Relaxed structures: amorphous Si70N30 at 2.685 g/cm³

A learned potential made each cell by melting and quenching, and DFT then relaxed it at 0 K.

A cell of the glass, at a fixed density (30 N and 70 Si atoms), relaxed in r2SCAN+rVV10:
100
Lattice="11.385 0 0 0 11.385 0 0 0 11.385" pbc="T T T"
Si 0.81 10.779 0.014
Si 2.223 6.08 0.068
Si 5.695 1.672 0.248
Si 4.484 8.632 0.213
N 8.859 9.909 0.294
Si 6.125 4.723 0.357
Si 9.723 6.171 0.422
Si 0.385 7.394 0.622
N 6.672 0.348 0.887
Si 4.024 3.745 1.002
Si 1.218 1.375 1.121
Si 9.373 4.014 1.203
Si 0.141 3.378 1.314
N 4.571 2.144 1.481
Si 1.082 9.198 2.003
Si 9.34 9.871 2.001
Si 2.836 5.338 2.174
Si 9.521 7.515 2.317
Si 5.368 8.416 2.319
Si 6.588 11.186 2.537
Si 6.341 4.949 2.722
Si 7.232 7.119 2.704
N 5.37 10.039 2.97
N 8.129 10.608 3.022
Si 4.567 1.827 3.186
Si 0.948 4.525 3.208
Si 8.405 4.137 3.26
Si 11.192 10.691 3.26
Si 1.668 0.958 3.392
Si 3.939 6.936 3.386
N 6.153 1.167 3.459
N 3.404 0.603 3.713
Si 2.571 8.75 3.736
Si 11.053 6.452 3.789
N 8.618 2.616 4.113
Si 4.178 10.466 4.174
Si 5.034 3.816 4.401
Si 7.196 1.805 4.633
Si 8.54 10.493 4.728
Si 0.902 2.756 4.836
N 10.282 10.333 4.788
Si 7.661 7.372 4.941
Si 9.336 5.552 5.003
Si 1.012 7.76 5.145
Si 9.812 3.107 5.316
Si 3.993 5.723 5.347
N 7.68 9.118 5.392
N 6.164 2.931 5.511
N 7.879 0.499 5.569
N 5.002 10.548 5.752
Si 11.213 9.516 6.064
Si 5.928 6.624 6.252
Si 6.363 9.606 6.445
Si 2.298 6.659 6.749
N 3.925 1.636 6.774
Si 2.338 2.475 6.842
N 9.249 2.578 6.883
Si 5.418 2.514 7.013
N 5.59 8.175 6.988
Si 4.016 11.294 7
Si 8.192 1.214 7.122
Si 9.695 5.864 7.278
Si 1.691 10.564 7.287
N 10.946 4.657 7.727
Si 10.192 8.163 7.707
N 6.584 1.479 7.847
N 4.879 3.919 7.858
N 9.013 0.087 8.11
Si 5.881 5.29 8.129
Si 10.135 3.223 8.264
Si 3.166 4.062 8.335
Si 7.97 10.097 8.301
Si 1.015 5.379 8.444
Si 1.292 1.172 8.469
Si 4.825 8.059 8.517
Si 2.558 8.761 8.536
Si 5.692 0.307 8.864
N 11.064 1.882 8.902
Si 8.065 5.155 8.852
N 9.074 8.901 8.916
N 4.868 6.388 9.061
Si 0.608 7.619 9.091
N 8.876 3.67 9.39
Si 9.985 0.675 9.461
N 6.948 10.518 9.731
N 4.929 1.076 10.187
Si 6.284 8.756 10.204
N 10.886 10.796 10.168
Si 3.133 0.928 10.277
Si 9.96 9.35 10.365
Si 2.824 3.217 10.497
N 8.754 1.195 10.607
N 11.212 8.216 10.571
Si 2.837 10.044 10.569
Si 0.888 4.365 10.684
Si 7.672 6.573 10.691
Si 8.343 2.877 10.832
Si 4.465 6.364 10.785
N 6.656 3.075 11.188
Si 7.839 11.221 11.156

A cell of the glass, at a fixed density (30 N and 70 Si atoms), relaxed in r2SCAN+rVV10:
100
Lattice="11.385 0 0 0 11.385 0 0 0 11.385" pbc="T T T"
Si 9.366 2.87 0.044
Si 2.31 8.22 0.038
Si 0.177 10.433 0.077
Si 4.926 5.051 0.198
Si 2.296 0.976 0.284
Si 0.108 3.831 0.286
Si 8.624 0.651 0.526
N 0.993 7.182 0.561
N 7.378 7.185 0.689
Si 5.622 2.882 0.8
Si 8.935 6.462 1.01
N 0.928 0.182 1.115
N 10.562 9.422 1.069
Si 4.677 9.727 1.081
N 3.128 8.88 1.448
Si 11.279 7.974 1.707
Si 6.557 8.367 1.684
Si 3.72 1.917 1.816
Si 8.895 4.229 1.876
Si 9.342 10.319 1.939
Si 6.95 1.396 1.985
N 9.855 7.175 2.303
N 7.818 9.395 2.439
Si 5.041 0.141 2.54
Si 4.976 5.707 2.488
Si 11.232 3.582 2.603
Si 0.606 0.34 2.838
N 5.563 7.378 2.805
N 0.872 8.375 3.037
Si 2.4 9.143 3.026
N 0.683 2.07 3.194
N 10.309 11.108 3.271
Si 2.362 2.571 3.585
Si 6.813 4.673 3.649
N 2.035 10.813 3.578
Si 2.897 4.839 3.82
Si 7.262 2.494 3.97
Si 9.412 7.481 4.001
Si 0.607 5.263 4.081
Si 7.798 9.268 4.205
N 3.348 8.427 4.318
N 4.85 11.234 4.26
Si 5.015 7.855 4.361
Si 0.231 7.838 4.573
Si 3.182 0.006 4.795
Si 9.493 0.255 4.776
N 7.886 10.904 4.783
N 2.746 1.655 5.012
N 6.299 8.828 5.005
Si 9.304 2.563 5.052
Si 8.427 5.825 5.249
Si 6.259 0.093 5.3
N 6.454 1.781 5.376
Si 5.352 4.935 5.549
N 5.006 6.612 5.527
Si 10.4 4.496 5.673
Si 2.32 7.795 5.662
Si 3.064 4.554 6.135
Si 11.233 9.559 6.141
N 10.36 11.045 6.174
N 3.094 10.798 6.442
Si 2.759 2.28 6.621
Si 7.472 2.525 6.587
Si 6.12 9.078 6.731
Si 3.937 6.819 6.927
N 5.849 10.8 6.855
Si 1.954 9.653 7.018
Si 8.427 7.079 7.331
Si 6.298 4.293 7.55
N 4.776 8.283 7.513
N 4.072 1.598 7.598
N 7.551 8.615 7.582
Si 4.333 11.258 7.572
Si 10.445 0.554 7.693
Si 10.75 7.772 7.817
Si 10.981 4.058 7.899
Si 0.858 2.107 8.029
Si 8.415 1.471 8.334
Si 4.875 2.755 8.643
Si 0.656 6.011 8.612
Si 7.699 5.48 8.968
Si 2.944 6.267 8.972
Si 0.909 9.516 9.026
N 4.156 10.359 9.092
Si 9.056 3.564 9.229
Si 4.504 8.638 9.191
Si 7.436 9.001 9.325
Si 10.296 10.56 9.57
Si 7.521 0.014 9.919
Si 3.437 4.173 9.913
N 6.005 8.191 9.948
Si 9.557 8.23 9.851
N 3.305 7.662 10.071
Si 1.608 2.686 10.253
Si 5.668 1.442 10.363
Si 6.468 6.641 10.66
N 1.447 9.515 10.668
Si 4.068 11.17 10.662
Si 0.072 6.101 10.895
N 9.866 6.871 10.945

A cell of the glass, at a fixed density (30 N and 70 Si atoms), relaxed in r2SCAN+rVV10:
100
Lattice="11.385 0 0 0 11.385 0 0 0 11.385" pbc="T T T"
N 8.009 3.605 0.093
N 3.007 1.754 0.323
Si 9.578 8.823 0.347
N 5.633 6.107 0.411
N 0.703 4.432 0.528
N 5.341 3.472 0.643
Si 3.625 3.269 0.7
N 3.291 9.172 0.884
N 8.192 7.889 0.98
Si 1.782 0.729 1.083
Si 10.792 0.885 1.137
N 9.557 5.552 1.233
Si 2.091 7.972 1.292
N 2.954 6.458 1.42
Si 6.87 3.536 1.492
Si 1.881 5.123 1.622
Si 7.211 11.318 1.605
Si 10.863 4.586 1.794
Si 4.654 6.437 1.811
Si 9.468 10.447 2.047
Si 4.511 9.508 2.055
N 2.885 3.852 2.156
Si 8.884 6.83 2.177
N 5.287 7.998 2.21
N 5.661 10.814 2.294
Si 10.027 2.57 2.563
N 0.62 5.52 2.725
Si 7.763 1.861 2.757
N 1.5 8.198 2.952
N 7.482 6.513 3.143
N 4.958 5.339 3.207
N 10.129 7.448 3.243
Si 6.694 5.013 3.413
Si 6.534 7.96 3.418
N 3.684 10.053 3.45
Si 1.825 1 3.497
Si 0.389 6.982 3.562
Si 3.631 4.266 3.69
Si 7.93 9.716 3.917
Si 4.903 11.244 3.872
Si 2.236 9.362 4.027
Si 10.947 10.858 4.033
N 1.272 10.8 4.107
Si 3.785 1.927 4.494
Si 11.27 2.119 4.473
Si 9.404 8.162 4.688
Si 7.302 1.345 4.949
N 7.193 4.629 5.082
N 0.71 6.578 5.24
Si 2.024 5.24 5.374
Si 5.594 8.167 5.504
Si 9.54 0.809 5.617
Si 6.338 10.545 5.562
N 9.26 6.739 5.675
Si 3.246 8.526 5.934
Si 6.639 3.285 6.123
Si 7.837 5.886 6.117
Si 0.569 3.649 6.226
Si 10.262 9.941 6.157
Si 10.798 6.464 6.444
N 6.578 7.07 6.441
Si 3.103 1.364 6.68
N 10.934 4.858 7.003
Si 2.98 10.492 7.14
Si 3.259 5.338 7.452
Si 9.836 1.958 7.641
Si 6.253 0.221 7.677
N 8.277 5.108 7.672
Si 0.707 10.261 7.698
Si 5.127 3.908 7.873
Si 2.688 7.504 7.947
N 10.609 7.49 7.851
Si 9.264 8.67 7.904
Si 7.597 2.098 7.978
Si 1.55 2.506 8.004
Si 7.006 7.823 7.974
Si 9.778 4.303 8.155
Si 4.541 1.677 8.426
Si 0.59 8.161 8.742
Si 0.149 0.85 8.79
Si 7.255 5.798 8.893
Si 3.574 9.305 9.116
N 5.885 4.773 9.235
Si 2.271 4.365 9.335
Si 6.959 10.55 9.567
Si 5.765 8.663 9.747
Si 9.188 10.065 9.813
N 10.156 4.676 9.861
Si 7.943 2.259 10.341
Si 9.896 0.876 10.411
Si 0.355 5.236 10.416
N 7.955 6.184 10.392
Si 4.059 0.842 10.616
N 3.456 4.327 10.667
Si 5.155 4.745 10.798
Si 6.357 0.764 11.046
Si 0.279 7.654 11.04
Si 8.935 5 11.091
Si 2.754 10.312 11.059
Si 6.917 7.233 11.31

A cell of the glass, at a fixed density (30 N and 70 Si atoms), relaxed in r2SCAN+rVV10:
100
Lattice="11.385 0 0 0 11.385 0 0 0 11.385" pbc="T T T"
Si 1.189 0.554 0.228
Si 6.793 0.407 0.266
N 8.856 8.069 0.412
Si 4.26 9.54 0.389
N 10.821 6.126 0.455
N 9.652 3.646 0.614
Si 1.815 7.875 0.693
N 0.265 8.639 0.842
N 8.152 1.333 0.928
Si 3.876 3.221 0.959
Si 8.382 9.598 0.982
Si 3.22 5.468 1.088
Si 6.143 3.866 1.21
Si 5.544 6.112 1.174
N 3.005 8.88 1.394
Si 0.019 10.274 1.391
N 9.678 10.534 1.613
N 1.87 6.453 1.696
Si 5.784 10.436 1.901
Si 0.276 5.886 1.991
Si 2.52 1.732 2.132
Si 9.116 0.701 2.207
Si 10.268 3.365 2.205
N 7.184 9.418 2.198
N 0.363 4.205 2.336
N 10.479 1.693 2.548
Si 7.477 4.073 3.139
Si 2.895 9.235 3.153
N 9.261 4.194 3.346
N 10.838 6.673 3.328
Si 1.457 3.411 3.447
Si 4.984 5.002 3.401
Si 0.917 10.36 3.449
N 8.082 0.678 3.634
Si 4.401 1.408 3.645
Si 7.351 8.623 3.743
Si 6.769 6.365 3.782
Si 6.834 1.916 3.894
Si 4.639 10.524 3.962
Si 11.202 8.262 4.074
Si 11.239 1.014 4.186
Si 9.921 5.475 4.33
Si 2.784 5.143 4.35
N 0.508 2.596 4.746
Si 2.654 7.485 4.733
Si 9.182 0.166 4.931
Si 9.269 9.182 4.929
N 0.904 7.722 5.464
Si 5.906 9.316 5.544
N 11.1 5.082 5.652
Si 8.079 6.09 5.651
Si 3.905 2.201 5.805
Si 6.211 2.343 6.105
Si 0.045 3.468 6.171
Si 4.436 7.631 6.273
Si 1.732 9.187 6.314
Si 0.668 11.197 6.315
Si 3.08 4.245 6.474
Si 11.352 6.6 6.493
Si 7.036 4.396 6.844
Si 9.299 7.76 6.754
Si 2.681 0.721 7.077
Si 9.284 1.148 7.052
N 10.132 2.766 7.102
Si 4.964 5.533 7.212
N 1.41 3.74 7.474
Si 6.338 10.469 7.702
Si 7.114 1.237 7.875
N 0.795 6.382 7.978
N 1.867 8.79 8.04
Si 3.643 8.695 8.179
Si 10.683 11.065 8.185
N 7.932 4.154 8.372
Si 4.108 10.89 8.398
Si 1.825 2.259 8.598
Si 9.528 3.457 8.577
Si 9.635 9.013 8.706
Si 0.84 4.895 8.803
Si 0.985 7.748 9.047
N 10.606 4.576 9.394
Si 4.864 5.616 9.518
Si 7.501 9.462 9.539
N 10.785 8.118 9.69
Si 11.205 1.358 9.786
N 9.553 2.158 9.777
Si 7.115 4.692 9.809
Si 6.083 1.89 9.946
N 6.701 7.999 10.02
Si 4.929 7.925 10.061
Si 3.759 2.361 10.162
Si 2.593 5.58 10.272
N 1.981 7.297 10.406
Si 3.317 0.041 10.582
N 8.29 5.678 10.639
N 7.046 3.225 10.803
Si 9.9 5.014 10.975
N 7.61 10.397 11.006
Si 8.662 2.51 11.224
Si 7.509 7.086 11.267
Si 10.484 7.749 11.353

A cell of the glass, at a fixed density (30 N and 70 Si atoms), relaxed in r2SCAN+rVV10:
100
Lattice="11.385 0 0 0 11.385 0 0 0 11.385" pbc="T T T"
Si 8.782 2.955 0.055
Si 11.08 7.97 0.547
Si 1.285 6.017 0.566
Si 11.032 3.011 0.698
N 4.528 7.18 0.676
N 4.944 10.331 0.8
Si 4.143 3.614 0.875
N 7.023 8.57 0.916
N 7.361 0.149 0.997
N 6.791 5.687 1.017
Si 0.849 1.129 1.212
N 2.231 9.836 1.221
N 7.557 2.968 1.278
Si 3.469 5.913 1.369
Si 6.083 7.209 1.435
Si 6.493 10.144 1.516
Si 6.304 4.134 1.636
Si 9.509 6.845 1.745
Si 3.687 10.247 1.975
Si 7.482 1.474 2.14
Si 3.008 1.871 2.086
Si 1.174 8.714 2.133
Si 0.489 4.504 2.26
N 3.777 0.425 2.741
N 3.723 6.202 3.118
Si 11.254 0.369 3.185
N 3.932 9.011 3.191
N 6.201 10.303 3.213
N 6.213 1.724 3.325
N 6.221 7.323 3.307
N 6.028 4.408 3.38
Si 11.075 6.252 3.479
Si 2.823 7.696 3.497
Si 9.155 1.195 3.597
Si 1.914 3.222 3.593
Si 5.237 0.371 3.668
Si 8.144 7.24 3.656
Si 5.24 5.85 3.936
Si 11.232 9.519 3.905
Si 5.461 8.911 3.96
Si 6.116 3.026 4.497
Si 9.281 5.452 4.701
Si 9.006 3.188 4.826
Si 1.307 1.338 4.93
Si 9.138 8.972 4.986
N 2.495 7.646 5.202
N 4.875 0.261 5.319
Si 8.274 11.14 5.278
Si 1.336 10.439 5.449
N 4.713 2.878 5.468
Si 2.023 4.259 5.632
N 7.428 3.098 5.673
N 5.199 5.725 5.666
Si 1.37 6.428 5.732
Si 3.804 1.453 6.044
Si 10.754 2.232 5.996
Si 4.192 4.347 6.25
Si 5.253 9.009 6.293
Si 2.873 8.953 6.374
Si 6.214 11.149 6.38
Si 10.593 6.141 6.51
Si 9.583 0.513 7.035
Si 5.64 6.858 6.993
Si 9.414 7.986 7.154
Si 0.768 3.234 7.426
Si 7.483 3.336 7.427
Si 0.149 10.833 7.358
N 4.051 1.075 7.788
N 8.08 4.929 7.953
Si 2.119 6.083 8.006
Si 7.707 6.629 8.184
Si 5.749 1.121 8.28
N 6.073 2.854 8.317
Si 4.652 3.907 8.488
Si 11.055 8.936 8.505
Si 0.051 5.073 8.578
Si 1.928 8.236 8.575
Si 0.802 1.188 8.704
Si 9.093 2.037 8.656
Si 4.351 6.155 8.776
Si 9.327 4.344 9.034
Si 2.997 1.051 9.185
N 6.078 0.324 9.827
N 7.727 7.051 9.991
N 5.551 8.961 9.976
N 3.373 11.043 10.139
Si 3.225 3.168 10.164
N 2.7 8.491 10.155
N 8.537 1.621 10.3
N 8.308 9.982 10.294
Si 4.291 7.776 10.42
Si 1.083 4.193 10.535
Si 7.193 8.634 10.519
Si 10.079 9.65 10.462
Si 4.959 10.549 10.478
N 8.629 4.462 10.618
Si 7.628 0.221 10.655
Si 0.247 11.359 10.659
Si 2.158 10.005 10.859
Si 8.167 5.937 11.35

A cell of the glass, at a fixed density (30 N and 70 Si atoms), relaxed in r2SCAN+rVV10:
100
Lattice="11.385 0 0 0 11.385 0 0 0 11.385" pbc="T T T"
Si 0.075 9.108 0.065
N 4.314 4.548 0.298
N 1.495 4.905 0.481
N 1.779 9.057 0.456
N 4.815 1.999 0.579
Si 7.667 8.408 0.64
N 5.062 10.582 0.654
Si 5.697 5.494 0.776
Si 0.182 1.862 1.343
Si 3.975 3.284 1.438
Si 7.873 4.929 1.399
Si 5.495 0.673 1.465
Si 4.101 7.497 1.536
Si 5.68 9.199 1.537
Si 7.879 0.92 1.745
Si 1.688 3.631 1.687
Si 9.851 8.695 1.66
Si 10.469 6.383 2.021
Si 2.197 8.575 2.141
N 4.959 6.211 2.307
Si 8.754 3.056 2.478
Si 8.142 6.971 2.588
Si 0.701 0.329 3.026
N 4.49 3.624 3.118
Si 0.779 7.128 3.396
Si 4.596 0.182 3.537
Si 10.277 10.171 3.487
Si 10.345 4.555 3.585
Si 2.583 10.344 3.558
Si 8.105 11.054 3.734
Si 1.292 4.766 3.767
Si 4.939 5.213 3.752
Si 6.117 9.817 3.925
Si 5.139 2.32 4.139
Si 7.202 3.311 4.149
N 6.564 4.972 4.374
Si 1.423 1.551 4.881
Si 7.483 6.36 4.916
Si 11.287 8.673 4.986
N 4.1 5.759 5.248
Si 9.629 5.588 5.559
N 7.743 2.761 5.691
Si 2.508 5.133 5.739
Si 2.027 9.403 5.741
N 4.917 2.417 5.873
Si 8.081 0.032 6.059
Si 11.225 2.505 6.164
N 6.466 7.163 6.153
Si 3.247 2.236 6.284
Si 6.59 8.936 6.311
Si 9.156 3.514 6.373
N 8.186 9.642 6.358
N 1.643 6.391 6.629
Si 1.596 0.017 6.692
Si 5.007 6.301 6.692
Si 6.43 2.312 6.761
Si 9.764 9.004 6.788
N 2.787 3.821 6.882
Si 9.95 0.83 7.05
N 6.777 0.637 7.127
Si 11.368 5.971 7.157
N 2.901 0.943 7.425
Si 2.402 7.723 7.478
N 4.118 7.463 7.659
N 5.133 4.991 7.897
N 5.955 9.503 7.881
Si 11.166 10.527 8
Si 9.339 2.566 8.449
Si 6.546 4.049 8.356
Si 3.629 4.215 8.359
Si 9.684 7.34 8.351
Si 0.196 2.843 8.451
Si 6.412 11.094 8.54
Si 5.05 8.374 8.847
Si 2.788 1.418 9.052
Si 0.846 4.881 9.054
Si 8.046 5.806 9.11
N 1.683 7.9 9.118
N 3.913 2.728 9.2
N 1.154 1.814 9.415
N 2.583 5.12 9.355
N 5.269 0.473 9.605
N 7.735 10.843 9.653
Si 0.067 7.509 9.835
N 3.954 9.28 9.833
N 6.482 3.176 9.91
Si 8.681 9.391 9.858
Si 5.158 2.147 10.231
Si 8.129 2.752 10.34
Si 10.635 10.883 10.273
N 2.78 0.336 10.432
Si 6.473 7.043 10.397
Si 2.678 8.329 10.501
Si 4.236 10.811 10.548
Si 8.571 0.519 10.85
Si 1.153 0.859 10.866
Si 9.161 4.752 10.873
Si 2.949 5.384 11.031
Si 11.353 5.519 11.16
N 3.43 7.007 11.315
